Relaxed point defects in W26C27 (P-6m2)

Each is one defect in a periodic cell, named by the atoms that it adds and removes. Nearby atoms may have rearranged, and its site needn't be the most stable one. Unless it was free, the lattice is the bulk crystal's, which may come from another functional.

One interstitial H atom (C27HW26), relaxed in r2SCAN with the lattice free:
54
Lattice="-0.0115 0.0066 -8.4776 -4.3709 -7.5707 0 -4.376 7.5736 -0.0118" pbc="T T T"
W -7.27 -2.497 -8.482
W -5.822 0.01 -8.482
C -5.833 -3.355 -7.097
C -2.897 -3.351 -7.098
C -4.361 -0.806 -7.097
C -5.83 1.705 -7.098
C -2.908 1.703 -7.097
C -4.371 4.233 -7.098
C -4.367 -5.776 -7.035
C -7.194 -0.87 -7.046
C -1.532 -0.865 -7.035
W -8.742 0.024 -5.79
W -5.82 -5.019 -5.677
W -2.914 -5.021 -5.672
W -7.274 -2.499 -5.673
W -4.365 -2.503 -5.676
W -1.459 -2.501 -5.672
W -5.823 0.014 -5.673
W -2.914 0.015 -5.677
W -4.369 2.546 -5.675
C -4.371 -5.882 -4.269
C -5.821 -3.339 -4.261
C -2.914 -3.341 -4.26
C -7.299 -0.809 -4.273
C -4.369 -0.824 -4.261
C -1.442 -0.809 -4.269
C -5.826 1.703 -4.26
C -2.911 1.704 -4.265
C -4.367 4.23 -4.26
W -5.82 -5.018 -2.854
W -7.285 -2.499 -2.854
W -5.828 0.024 -2.854
W -2.915 0.015 -2.854
W -4.369 2.546 -2.852
W -4.389 -7.537 -2.825
W -2.913 -5.021 -2.848
W -4.369 -2.501 -2.843
W -1.458 -2.501 -2.848
C -4.367 -5.782 -1.505
C -7.215 -0.857 -1.462
C -1.526 -0.861 -1.505
C -5.834 -3.352 -1.423
C -2.892 -3.354 -1.419
C -4.365 -0.806 -1.423
C -5.831 1.695 -1.426
C -2.901 1.699 -1.429
C -4.363 4.238 -1.426
H -8.121 -0.334 -0.996
W -5.781 -5.046 -0.026
W -2.934 -5.044 -0.019
W -4.356 -2.508 -0.02
W -1.449 -2.472 -0.019
W -2.871 -0.005 -0.026
W -4.362 2.542 -0.025
